Relaxed structures from a DFT study of these cases:
- tetrakis(dimethylamido)hafnium adsorbed on a full inhibitor layer of chlorotrimethylsilane (bound by SiMe3Cl → SiC3H9* + Cl*; 2.0 per nm²) on bare W(110)
- the reaction Hf(NMe2)4 → Hf(NMe2)3* + NMe2* (Hf(NMe2)4 = tetrakis(dimethylamido)hafnium) at a full inhibitor layer of chlorotrimethylsilane (bound by SiMe3Cl → SiC3H9* + Cl*; 2.0 per nm²) on bare W(110)
- the reaction Hf(NMe2)4 → C8H23HfN4* + H* (by C-H scission; Hf(NMe2)4 = tetrakis(dimethylamido)hafnium) at a full inhibitor layer of chlorotrimethylsilane (bound by SiMe3Cl → SiC3H9* + Cl*; 2.0 per nm²) on bare W(110)
- the reaction [Cl]* + Hf(NMe2)4 → NMe2* + [Cl]Hf(NMe2)3 (Hf(NMe2)4 = tetrakis(dimethylamido)hafnium) at a full inhibitor layer of chlorotrimethylsilane (bound by SiMe3Cl → SiC3H9* + Cl*; 2.0 per nm²) on bare W(110)
- tetrakis(dimethylamido)hafnium adsorbed on a full inhibitor layer of chlorotrimethylsilane (bound by SiMe3Cl → SiC3H9* + Cl*; 2.0 per nm²), less one molecule per cell, on bare W(110)
- the reaction Hf(NMe2)4 → C8H23HfN4* + H* (by C-H scission; Hf(NMe2)4 = tetrakis(dimethylamido)hafnium) at a full inhibitor layer of chlorotrimethylsilane (bound by SiMe3Cl → SiC3H9* + Cl*; 2.0 per nm²), less one molecule per cell, on bare W(110)

They can include metastable forms and reference structures, such as a clean host or a free molecule. Learned potentials proposed many of the starting structures, and made any amorphous part.

A slab (C9Cl3H27Si3W84), relaxed in r2SCAN+rVV10 with the first 42 atoms held:
126
Lattice="12.9382 0 0 -5.9863 11.47 0 0 0 25" pbc="T T F"
W 3.862 0.273 6
W 11.586 0.819 6
W 6.373 1.365 6
W 1.159 1.912 6
W 8.883 2.458 6
W 3.669 3.004 6
W -1.545 3.55 6
W 6.179 4.096 6
W 0.965 4.643 6
W 8.69 5.189 6
W 3.476 5.735 6
W -1.738 6.281 6
W 5.986 6.827 6
W 0.772 7.374 6
W 8.497 7.92 6
W 3.283 8.466 6
W -1.931 9.012 6
W 5.793 9.558 6
W 0.579 10.104 6
W -4.635 10.651 6
W 3.09 11.197 6
W 0 0 8.235
W 7.724 0.546 8.235
W 2.51 1.092 8.235
W 10.235 1.639 8.235
W 5.021 2.185 8.235
W -0.193 2.731 8.235
W 7.531 3.277 8.235
W 2.317 3.823 8.235
W 10.042 4.37 8.235
W 4.828 4.916 8.235
W -0.386 5.462 8.235
W 7.338 6.008 8.235
W 2.124 6.554 8.235
W -3.09 7.101 8.235
W 4.635 7.647 8.235
W -0.579 8.193 8.235
W 7.145 8.739 8.235
W 1.931 9.285 8.235
W -3.283 9.832 8.235
W 4.441 10.378 8.235
W -0.772 10.924 8.235
W 3.86 0.267 10.488
W 11.595 0.828 10.46
W 6.375 1.367 10.454
W 1.157 1.915 10.492
W 8.89 2.463 10.46
W 3.668 2.998 10.458
W -1.539 3.549 10.475
W 6.181 4.101 10.456
W 0.95 4.645 10.469
W 8.692 5.198 10.482
W 3.481 5.746 10.459
W -1.744 6.277 10.494
W 5.977 6.835 10.464
W 0.778 7.379 10.48
W 8.5 7.92 10.489
W 3.284 8.466 10.492
W -1.934 9.008 10.49
W 5.802 9.546 10.469
W 0.575 10.099 10.487
W -4.632 10.659 10.48
W 3.085 11.192 10.457
W 7.728 0.567 12.617
W 10.224 1.6 12.564
W 5.036 2.197 12.618
W 7.512 3.262 12.599
W 2.327 3.827 12.626
W 4.816 4.899 12.575
W -0.42 5.413 12.63
W 2.113 6.567 12.622
W -0.573 8.183 12.648
W 7.128 8.684 12.634
W 4.446 10.379 12.627
W -0.723 11.007 12.633
W -5.965 11.461 12.621
W 2.554 1.143 12.724
W -0.181 2.726 12.737
W 10.056 4.349 12.726
W 7.316 5.997 12.653
W -3.139 7.028 12.733
W 4.639 7.648 12.743
W 1.958 9.345 12.72
W -3.293 9.838 12.659
Cl 0.412 6.619 14.605
H -2.473 7.701 14.641
Cl -1.464 9.808 14.619
Cl -5.129 9.978 14.613
H 2.887 0.3 14.675
H -0.971 2.247 14.673
H 10.339 3.43 14.659
H 4.792 6.77 14.715
H 1.047 9.254 14.673
Si 8.851 5.651 14.804
Si 3.734 9.248 14.849
Si 1.669 2.697 14.855
C 2.62 1.124 15.375
C -0.139 2.436 15.404
C 9.744 4.064 15.362
C -3.023 7.098 15.403
C 4.317 7.517 15.407
C 1.903 9.38 15.373
H 3.574 1.434 15.802
H 9.002 3.374 15.769
H 6.594 4.97 15.76
H 3.477 6.97 15.84
H 1.751 10.368 15.81
H 6.903 6.71 15.941
H -3.626 7.831 15.942
H 4.199 11.459 15.931
H -0.179 1.524 16.008
H -0.46 3.293 15.997
H 3.4 4.127 15.963
C 7.356 5.722 15.969
H -2.206 6.731 16.029
H 2.018 0.61 16.129
C 2.337 3.938 16.126
H 10.461 4.352 16.135
H 1.805 4.888 16.085
H 1.719 8.604 16.121
C 4.53 10.433 16.102
H 5.618 10.407 16.055
H 5.088 7.675 16.164
H 7.753 5.551 16.978
H 2.209 3.508 17.126
H 4.215 10.128 17.107

A slab (C17Cl3H51HfN4Si3W84), relaxed in r2SCAN+rVV10 with the first 42 atoms held:
163
Lattice="12.9382 0 0 -5.9863 11.47 0 0 0 30" pbc="T T F"
W 3.862 0.273 6
W 11.586 0.819 6
W 6.373 1.365 6
W 1.159 1.912 6
W 8.883 2.458 6
W 3.669 3.004 6
W -1.545 3.55 6
W 6.179 4.096 6
W 0.965 4.643 6
W 8.69 5.189 6
W 3.476 5.735 6
W -1.738 6.281 6
W 5.986 6.827 6
W 0.772 7.374 6
W 8.497 7.92 6
W 3.283 8.466 6
W -1.931 9.012 6
W 5.793 9.558 6
W 0.579 10.104 6
W -4.635 10.651 6
W 3.09 11.197 6
W 0 0 8.235
W 7.724 0.546 8.235
W 2.51 1.092 8.235
W 10.235 1.639 8.235
W 5.021 2.185 8.235
W -0.193 2.731 8.235
W 7.531 3.277 8.235
W 2.317 3.823 8.235
W 10.042 4.37 8.235
W 4.828 4.916 8.235
W -0.386 5.462 8.235
W 7.338 6.008 8.235
W 2.124 6.554 8.235
W -3.09 7.101 8.235
W 4.635 7.647 8.235
W -0.579 8.193 8.235
W 7.145 8.739 8.235
W 1.931 9.285 8.235
W -3.283 9.832 8.235
W 4.441 10.378 8.235
W -0.772 10.924 8.235
W 5.978 6.836 10.446
W 3.873 0.282 10.487
W 11.594 0.829 10.466
W 6.376 1.367 10.481
W 1.163 1.922 10.483
W 8.892 2.468 10.465
W 3.663 2.992 10.466
W -1.541 3.555 10.474
W 6.185 4.091 10.478
W 0.951 4.645 10.476
W 8.692 5.189 10.493
W 3.481 5.734 10.456
W -1.75 6.27 10.474
W 0.779 7.377 10.472
W 8.485 7.917 10.476
W 3.287 8.47 10.492
W -1.936 9.009 10.462
W 5.798 9.56 10.475
W 0.574 10.104 10.468
W -4.625 10.665 10.477
W 3.089 11.183 10.473
W 0.058 0.013 12.593
W 7.731 0.54 12.58
W 10.212 1.654 12.557
W 2.324 3.828 12.631
W 4.813 4.942 12.573
W -0.411 5.413 12.625
W 2.124 6.565 12.647
W -0.536 8.18 12.566
W -3.306 9.882 12.578
W 5.075 2.154 12.699
W -0.186 2.735 12.739
W 7.487 3.308 12.728
W 10.021 4.375 12.694
W 7.324 6.021 12.665
W -3.102 7.102 12.704
W 4.654 7.639 12.654
W 7.117 8.701 12.653
W 1.953 9.33 12.722
W 4.463 10.396 12.697
W -0.765 10.898 12.673
W 2.586 1.161 12.756
H -2.315 7.942 14.416
N 6.319 2.639 14.476
H -1.092 2.289 14.614
Cl 0.372 6.663 14.6
H 1.046 9.388 14.641
Cl -5.053 9.981 14.613
H 5.103 11.271 14.617
H 2.875 0.373 14.71
H 7.194 0.678 14.702
H 10.22 3.736 14.805
Si 3.694 9.04 14.784
Si 1.576 2.737 14.853
Si 8.749 5.956 14.864
H 5.414 4.504 14.967
C -2.87 7.326 15.192
C 6.883 1.562 15.295
C 2.526 1.18 15.402
C -0.252 2.42 15.354
C 1.901 9.337 15.366
Cl -1.182 10.304 15.414
C 4.628 10.599 15.386
C 5.772 3.588 15.452
C 9.623 4.377 15.493
H 5.191 7.122 15.484
H -2.056 6.868 15.755
H -3.358 8.105 15.778
H -0.282 1.479 15.91
H 3.446 1.502 15.894
H 7.749 1.914 15.871
H 8.878 3.697 15.913
H 3.505 6.838 15.926
C 4.287 7.598 15.863
H 1.873 10.298 15.886
H 3.969 11.262 15.948
H 6.135 1.164 15.99
H 4.942 3.128 16.003
H -0.584 3.245 15.987
H 3.094 4.386 16.03
H 1.62 8.506 16.018
H 5.479 10.284 15.996
H 1.903 0.631 16.113
H 6.539 3.882 16.179
C 2.091 3.992 16.186
H 1.393 4.829 16.177
H 10.328 4.665 16.282
C 7.64 6.432 16.344
H 7.37 7.487 16.252
H 6.724 5.858 16.445
H 4.506 7.98 16.869
H -3.565 9.925 17.098
H 2.046 3.509 17.17
H 8.235 6.304 17.257
H -0.761 6.02 17.637
H 1.663 6.567 17.599
Hf -0.426 9.792 17.656
H 8.762 0.491 17.997
N 0.094 7.89 18.12
H 2.712 10.199 18.105
H -1.909 7.24 18.217
H 2.189 8.147 18.187
C -3.525 9.963 18.187
C -0.896 6.852 18.345
C 1.434 7.369 18.313
H 6.75 1.81 18.363
N 0.861 11.168 18.396
H -4.113 10.833 18.513
C 2.303 11.12 18.525
H -4.024 9.064 18.579
N -2.156 10.058 18.646
H 5.237 1 18.797
C 6.324 0.956 18.907
H 1.553 6.955 19.324
H -0.815 6.436 19.36
H 2.615 11.177 19.577
H 6.564 1.088 19.972
C -2.067 10.181 20.09
H -1.023 10.224 20.416
H -2.564 11.094 20.447
H -2.537 9.325 20.595

A slab (C17Cl3H51HfN4Si3W84), relaxed in r2SCAN+rVV10 with the first 42 atoms held:
163
Lattice="12.9382 0 0 -5.9863 11.47 0 0 0 30" pbc="T T F"
W 3.862 0.273 6
W 11.586 0.819 6
W 6.373 1.365 6
W 1.159 1.912 6
W 8.883 2.458 6
W 3.669 3.004 6
W -1.545 3.55 6
W 6.179 4.096 6
W 0.965 4.643 6
W 8.69 5.189 6
W 3.476 5.735 6
W -1.738 6.281 6
W 5.986 6.827 6
W 0.772 7.374 6
W 8.497 7.92 6
W 3.283 8.466 6
W -1.931 9.012 6
W 5.793 9.558 6
W 0.579 10.104 6
W -4.635 10.651 6
W 3.09 11.197 6
W 0 0 8.235
W 7.724 0.546 8.235
W 2.51 1.092 8.235
W 10.235 1.639 8.235
W 5.021 2.185 8.235
W -0.193 2.731 8.235
W 7.531 3.277 8.235
W 2.317 3.823 8.235
W 10.042 4.37 8.235
W 4.828 4.916 8.235
W -0.386 5.462 8.235
W 7.338 6.008 8.235
W 2.124 6.554 8.235
W -3.09 7.101 8.235
W 4.635 7.647 8.235
W -0.579 8.193 8.235
W 7.145 8.739 8.235
W 1.931 9.285 8.235
W -3.283 9.832 8.235
W 4.441 10.378 8.235
W -0.772 10.924 8.235
W 3.869 0.281 10.485
W 11.596 0.834 10.461
W 6.374 1.373 10.473
W 1.162 1.918 10.495
W 8.889 2.469 10.464
W 3.66 2.992 10.466
W -1.542 3.552 10.478
W 6.183 4.093 10.477
W 0.95 4.643 10.473
W 8.692 5.189 10.489
W 3.485 5.743 10.461
W -1.748 6.27 10.477
W 5.975 6.839 10.45
W 0.782 7.38 10.475
W 8.493 7.917 10.474
W 3.285 8.468 10.493
W -1.936 9.005 10.46
W 5.802 9.552 10.468
W 0.575 10.103 10.466
W -4.625 10.666 10.482
W 3.086 11.189 10.458
W 0.013 0 12.618
W 7.728 0.529 12.568
W 10.225 1.626 12.566
W 2.324 3.833 12.63
W 4.824 4.938 12.558
W -0.411 5.413 12.623
W 2.114 6.567 12.627
W -0.537 8.204 12.572
W 7.121 8.696 12.629
W -3.289 9.883 12.592
W 4.455 10.382 12.629
W -0.773 10.901 12.64
W 5.076 2.146 12.697
W -0.183 2.733 12.744
W 7.494 3.307 12.721
W 10.028 4.359 12.702
W 7.351 6.004 12.653
W -3.106 7.09 12.711
W 4.649 7.659 12.737
W 1.96 9.339 12.746
W 2.586 1.163 12.764
H -2.312 7.928 14.439
N 6.334 2.605 14.467
H -1.067 2.276 14.638
Cl 0.38 6.684 14.577
Cl -5.047 9.985 14.583
H 2.918 0.372 14.723
H 7.291 0.67 14.685
H 4.876 6.796 14.721
H 1.072 9.306 14.698
H 10.225 3.693 14.805
Si 1.593 2.738 14.86
Si 8.782 5.924 14.852
Si 3.784 9.249 14.852
H 5.4 4.445 14.972
C -2.879 7.316 15.211
C 6.894 1.519 15.277
C 2.545 1.177 15.407
C -0.231 2.433 15.373
C 4.376 7.52 15.416
C 1.956 9.338 15.385
C 5.783 3.539 15.454
C 9.652 4.352 15.498
H -2.067 6.893 15.806
H 3.536 6.963 15.835
H -3.388 8.103 15.768
Cl -1.224 10.205 15.826
H 6.125 1.058 15.908
H -0.259 1.499 15.944
H 3.459 1.508 15.905
H 7.713 1.884 15.912
H 8.909 3.684 15.941
H 1.817 10.281 15.918
H 4.965 3.063 16.01
H -0.562 3.268 15.994
H 3.145 4.366 16.02
H 4.234 11.452 15.969
H 1.927 0.62 16.117
H 7.36 7.464 16.149
H 1.768 8.502 16.063
C 4.577 10.426 16.123
H 5.666 10.414 16.051
H 6.551 3.844 16.175
C 2.133 3.998 16.182
H 1.457 4.855 16.178
H 5.14 7.688 16.178
H 10.379 4.642 16.264
H 6.63 5.866 16.252
C 7.575 6.398 16.252
H 4.287 10.103 17.131
H 2.085 3.518 17.167
H 8.075 6.231 17.214
H -0.411 6.502 17.497
H -5.152 10.608 17.543
H -4.242 9.097 17.556
H 0.417 8.024 17.831
H 5.075 1.084 18.226
C -4.544 9.95 18.179
Hf -1.616 9.865 18.165
C -0.277 7.286 18.256
H 6.831 1.068 18.416
H -2.699 6.164 18.389
N -1.539 7.91 18.616
N -3.385 10.638 18.722
C 5.888 0.774 18.898
H 1.688 1.065 18.876
H 7.745 9.557 18.975
H 0.218 6.834 19.127
C -2.497 6.957 19.125
N -0.152 10.816 19.152
H -3.441 7.45 19.361
C 2.232 0.333 19.493
H 1.909 10.571 19.541
H 5.783 1.358 19.823
H 3.12 0.821 19.899
H -2.13 6.47 20.038
C 0.93 10.362 19.996
H 0.854 9.287 20.165
H 1.579 0.065 20.335
H 0.909 10.86 20.975

A slab (C9Cl3H27Si3W84), relaxed in r2SCAN+rVV10 with the first 42 atoms held:
126
Lattice="12.9382 0 0 -5.9863 11.47 0 0 0 25" pbc="T T F"
W 3.862 0.273 6
W 11.586 0.819 6
W 6.373 1.365 6
W 1.159 1.912 6
W 8.883 2.458 6
W 3.669 3.004 6
W -1.545 3.55 6
W 6.179 4.096 6
W 0.965 4.643 6
W 8.69 5.189 6
W 3.476 5.735 6
W -1.738 6.281 6
W 5.986 6.827 6
W 0.772 7.374 6
W 8.497 7.92 6
W 3.283 8.466 6
W -1.931 9.012 6
W 5.793 9.558 6
W 0.579 10.104 6
W -4.635 10.651 6
W 3.09 11.197 6
W 0 0 8.235
W 7.724 0.546 8.235
W 2.51 1.092 8.235
W 10.235 1.639 8.235
W 5.021 2.185 8.235
W -0.193 2.731 8.235
W 7.531 3.277 8.235
W 2.317 3.823 8.235
W 10.042 4.37 8.235
W 4.828 4.916 8.235
W -0.386 5.462 8.235
W 7.338 6.008 8.235
W 2.124 6.554 8.235
W -3.09 7.101 8.235
W 4.635 7.647 8.235
W -0.579 8.193 8.235
W 7.145 8.739 8.235
W 1.931 9.285 8.235
W -3.283 9.832 8.235
W 4.441 10.378 8.235
W -0.772 10.924 8.235
W 3.86 0.266 10.487
W 11.595 0.828 10.46
W 6.375 1.366 10.454
W 1.157 1.914 10.492
W 8.89 2.464 10.46
W 3.668 2.998 10.459
W -1.539 3.549 10.475
W 6.181 4.101 10.457
W 0.95 4.645 10.469
W 8.692 5.198 10.482
W 3.481 5.746 10.459
W -1.744 6.277 10.494
W 5.977 6.835 10.464
W 0.777 7.379 10.48
W 8.5 7.92 10.489
W 3.284 8.466 10.492
W -1.933 9.008 10.49
W 5.802 9.546 10.469
W 0.575 10.098 10.487
W -4.632 10.659 10.479
W 3.085 11.192 10.457
W 7.727 0.567 12.616
W 10.224 1.601 12.564
W 5.035 2.195 12.618
W 7.513 3.262 12.598
W 2.329 3.826 12.625
W 4.816 4.899 12.576
W -0.418 5.412 12.63
W 2.114 6.566 12.62
W -0.575 8.182 12.648
W 7.127 8.685 12.634
W 4.445 10.379 12.627
W -0.723 11.006 12.633
W -5.965 11.461 12.62
W 2.555 1.142 12.725
W -0.181 2.724 12.736
W 10.056 4.349 12.725
W 7.317 5.998 12.653
W -3.139 7.029 12.732
W 4.639 7.647 12.743
W 1.958 9.345 12.721
W -3.294 9.837 12.659
Cl 0.413 6.614 14.608
Cl -1.468 9.802 14.615
Cl -5.133 9.98 14.614
H 2.892 0.3 14.669
H -0.96 2.235 14.679
H 10.351 3.432 14.659
H 4.782 6.771 14.718
H -2.454 7.677 14.657
H 1.043 9.25 14.665
Si 8.853 5.646 14.805
Si 3.731 9.251 14.847
Si 1.675 2.698 14.854
C 2.623 1.122 15.371
C -0.132 2.445 15.408
C 9.748 4.059 15.361
C -3.03 7.095 15.415
C 4.32 7.524 15.41
C 1.898 9.377 15.368
H 3.576 1.429 15.802
H 9.006 3.365 15.76
H 6.606 4.939 15.754
H 1.741 10.362 15.807
H 6.88 6.685 15.926
H 3.484 6.982 15.858
H -3.639 7.838 15.932
H 4.174 11.462 15.935
H -0.169 1.546 16.032
H -0.455 3.313 15.982
H 3.421 4.102 15.971
C 7.352 5.706 15.962
H 5.608 10.429 16.047
H 2.017 0.604 16.12
C 2.352 3.937 16.123
H 10.458 4.347 16.14
H 1.841 4.897 16.067
H -2.232 6.727 16.064
H 1.714 8.597 16.112
C 4.52 10.44 16.101
H 5.1 7.687 16.157
H 7.748 5.549 16.973
H 2.202 3.518 17.125
H 4.215 10.127 17.106

A slab (C17Cl3H51HfN4Si3W84), relaxed in r2SCAN+rVV10 with the first 42 atoms held:
163
Lattice="12.9382 0 0 -5.9863 11.47 0 0 0 30" pbc="T T F"
W 3.862 0.273 6
W 11.586 0.819 6
W 6.373 1.365 6
W 1.159 1.912 6
W 8.883 2.458 6
W 3.669 3.004 6
W -1.545 3.55 6
W 6.179 4.096 6
W 0.965 4.643 6
W 8.69 5.189 6
W 3.476 5.735 6
W -1.738 6.281 6
W 5.986 6.827 6
W 0.772 7.374 6
W 8.497 7.92 6
W 3.283 8.466 6
W -1.931 9.012 6
W 5.793 9.558 6
W 0.579 10.104 6
W -4.635 10.651 6
W 3.09 11.197 6
W 0 0 8.235
W 7.724 0.546 8.235
W 2.51 1.092 8.235
W 10.235 1.639 8.235
W 5.021 2.185 8.235
W -0.193 2.731 8.235
W 7.531 3.277 8.235
W 2.317 3.823 8.235
W 10.042 4.37 8.235
W 4.828 4.916 8.235
W -0.386 5.462 8.235
W 7.338 6.008 8.235
W 2.124 6.554 8.235
W -3.09 7.101 8.235
W 4.635 7.647 8.235
W -0.579 8.193 8.235
W 7.145 8.739 8.235
W 1.931 9.285 8.235
W -3.283 9.832 8.235
W 4.441 10.378 8.235
W -0.772 10.924 8.235
W 3.861 0.276 10.476
W 11.585 0.828 10.472
W 6.377 1.37 10.473
W 1.158 1.919 10.479
W 8.897 2.462 10.468
W 3.664 2.993 10.467
W -1.542 3.557 10.483
W 6.168 4.1 10.464
W 0.956 4.631 10.469
W 8.691 5.191 10.5
W 3.473 5.738 10.466
W -1.749 6.262 10.477
W 5.987 6.835 10.483
W 0.785 7.38 10.455
W 8.498 7.905 10.486
W 3.295 8.476 10.489
W -1.94 9.011 10.462
W 5.795 9.551 10.474
W 0.586 10.111 10.466
W -4.634 10.663 10.464
W 3.086 11.19 10.474
W 0.015 0.043 12.585
W 7.728 0.593 12.636
W 10.198 1.654 12.589
W 7.558 3.307 12.637
W 2.326 3.811 12.643
W 4.824 4.881 12.593
W -0.37 5.466 12.595
W 2.13 6.513 12.591
W -0.556 8.194 12.551
W 7.083 8.739 12.603
W -0.771 10.894 12.604
W 2.518 1.046 12.721
W 5.057 2.209 12.658
W -0.2 2.731 12.737
W 7.309 6.052 12.731
W -3.127 7.127 12.705
W 4.598 7.609 12.701
W 1.946 9.287 12.729
W -3.207 9.796 12.657
W 4.406 10.375 12.705
W 10.045 4.415 12.771
N -2.95 8.46 14.457
H 0.853 9.006 14.455
H 2.762 0.046 14.56
Cl 5.954 0.686 14.615
H -0.842 7.952 14.581
Cl 6.422 10.286 14.6
H -1.006 2.495 14.708
H -2.047 4.801 14.676
Si 1.685 2.537 14.823
H 6.913 6.701 14.798
H 4.703 7.019 14.802
Si 8.209 4.363 14.883
Si 3.492 9.378 14.962
C -1.648 8.51 15.121
H 8.002 8.418 15.179
C 2.426 0.833 15.305
C 1.633 9.098 15.266
C -0.131 2.489 15.418
C 10.025 4.675 15.391
H -1.316 9.525 15.362
C 7.16 5.84 15.463
C 4.371 7.79 15.541
C -3.925 8.531 15.551
H 2.52 4.719 15.828
H 6.198 5.432 15.779
H 1.503 8.169 15.823
H 1.268 9.95 15.844
H 1.67 0.302 15.887
H 3.322 1.01 15.903
H -0.298 1.571 15.99
H -0.296 3.367 16.043
H 3.688 3.398 15.982
C 2.628 3.658 16.043
H 10.343 3.845 16.026
H -2.867 5.609 15.958
H -1.676 7.918 16.043
H 8.242 2.159 16.095
H 5.271 8.043 16.109
H -3.846 9.492 16.076
H 9.148 0.052 16.16
H 6.627 2.883 16.163
C 7.695 3.096 16.205
H 3.692 7.218 16.18
H 7.652 6.309 16.32
H -3.733 7.735 16.284
Cl 0.177 5.957 16.368
C 3.757 10.631 16.372
H 4.791 10.937 16.518
H 2.266 3.474 17.063
H 7.923 3.527 17.188
H 3.39 10.189 17.306
H -0.81 9.606 17.991
H 3.681 5.345 18.261
H 2.823 6.887 18.276
H -1.73 8.135 18.332
H 10.681 3.632 18.498
H -0.495 3.596 18.589
Hf 0.232 6.216 18.741
C -1.014 8.85 18.762
C 3.1 6.024 18.9
H 1.451 9.865 19.029
C -1.403 3.877 19.143
N 0.198 8.175 19.192
N 1.915 5.38 19.441
N -1.379 5.287 19.495
H 9.465 5.544 19.569
H -1.521 9.347 19.601
H 2.778 3.466 19.659
H 3.758 6.403 19.694
C 1.165 9.09 19.754
H -1.451 3.235 20.033
H 2.066 8.556 20.058
C 2.226 4.219 20.24
C -2.576 5.711 20.183
H -2.52 6.773 20.426
H 1.31 3.759 20.614
H 0.762 9.602 20.639
H 2.848 4.484 21.106
H 10.222 5.158 21.122

A slab (C11Cl2H33NSi3W84), relaxed in r2SCAN+rVV10 with the first 42 atoms held:
134
Lattice="12.9382 0 0 -5.9863 11.47 0 0 0 30" pbc="T T F"
W 3.862 0.273 6
W 11.586 0.819 6
W 6.373 1.365 6
W 1.159 1.912 6
W 8.883 2.458 6
W 3.669 3.004 6
W -1.545 3.55 6
W 6.179 4.096 6
W 0.965 4.643 6
W 8.69 5.189 6
W 3.476 5.735 6
W -1.738 6.281 6
W 5.986 6.827 6
W 0.772 7.374 6
W 8.497 7.92 6
W 3.283 8.466 6
W -1.931 9.012 6
W 5.793 9.558 6
W 0.579 10.104 6
W -4.635 10.651 6
W 3.09 11.197 6
W 0 0 8.235
W 7.724 0.546 8.235
W 2.51 1.092 8.235
W 10.235 1.639 8.235
W 5.021 2.185 8.235
W -0.193 2.731 8.235
W 7.531 3.277 8.235
W 2.317 3.823 8.235
W 10.042 4.37 8.235
W 4.828 4.916 8.235
W -0.386 5.462 8.235
W 7.338 6.008 8.235
W 2.124 6.554 8.235
W -3.09 7.101 8.235
W 4.635 7.647 8.235
W -0.579 8.193 8.235
W 7.145 8.739 8.235
W 1.931 9.285 8.235
W -3.283 9.832 8.235
W 4.441 10.378 8.235
W -0.772 10.924 8.235
W 6.161 4.097 10.435
W 3.868 0.277 10.482
W 11.584 0.835 10.458
W 6.379 1.37 10.486
W 1.156 1.916 10.493
W 8.896 2.467 10.47
W 3.668 2.994 10.461
W -1.54 3.554 10.485
W 0.958 4.636 10.463
W 8.706 5.208 10.503
W 3.478 5.747 10.458
W -1.752 6.262 10.485
W 5.996 6.834 10.462
W 0.778 7.381 10.463
W 8.496 7.93 10.466
W 3.288 8.47 10.479
W -1.938 8.993 10.474
W 5.788 9.557 10.476
W 0.581 10.112 10.481
W -4.634 10.666 10.481
W 3.084 11.19 10.468
W -0.002 0.012 12.614
W 10.218 1.622 12.578
W 7.581 3.327 12.637
W 2.334 3.846 12.633
W 4.871 4.874 12.563
W -0.351 5.46 12.586
W 7.359 6.052 12.622
W 2.118 6.528 12.583
W -0.561 8.185 12.59
W 7.103 8.7 12.619
W -3.266 9.881 12.627
W 4.428 10.375 12.642
W -0.814 10.869 12.64
W 7.727 0.571 12.652
W 2.56 1.141 12.721
W 5.082 2.203 12.666
W -0.173 2.731 12.726
W 4.654 7.637 12.736
W 1.938 9.279 12.72
W 10.054 4.373 12.79
W -3.1 7.121 12.853
Cl -5.131 10.089 14.536
Cl 5.959 0.691 14.6
H -1.995 4.878 14.607
H 4.798 6.592 14.565
H 3.025 0.314 14.684
H -0.982 2.441 14.731
H 1.049 9.226 14.669
Si 1.683 2.657 14.839
N -2.951 7.566 14.822
H -0.915 8.205 14.818
Si 3.727 9.072 14.828
Si 8.616 3.411 15.007
C 10.186 4.467 15.344
C 4.368 7.33 15.311
C 2.66 1.111 15.383
H 9.975 1.346 15.383
C -0.106 2.363 15.423
H 7.96 7.376 15.358
C 1.902 9.139 15.397
C -1.694 7.814 15.497
H 5.119 11.091 15.517
H -0.193 1.362 15.849
H 7.039 5.193 15.826
H 3.557 6.758 15.766
C 8.927 7.572 15.821
H 8.323 1.06 15.894
H 3.571 1.475 15.86
C 9.116 1.809 15.88
H 3.386 4.193 15.875
H 1.764 4.907 15.939
H 9.854 5.347 15.879
H 10.806 3.851 15.992
C 2.329 3.978 16.045
H -1.291 6.902 15.963
H 5.189 7.451 16.019
H 1.659 8.239 15.968
H 1.783 10.028 16.022
C 4.686 10.222 16.012
H 2.05 0.559 16.103
H 6.412 3.58 16.144
H -0.306 3.111 16.194
C 7.319 4.19 16.155
H -4.047 8.536 16.344
H -1.808 8.585 16.272
H 5.51 9.658 16.453
H 9.103 6.812 16.594
H 4.032 10.585 16.808
H 9.41 2.02 16.915
H 2.208 3.603 17.068
H 7.696 4.239 17.183
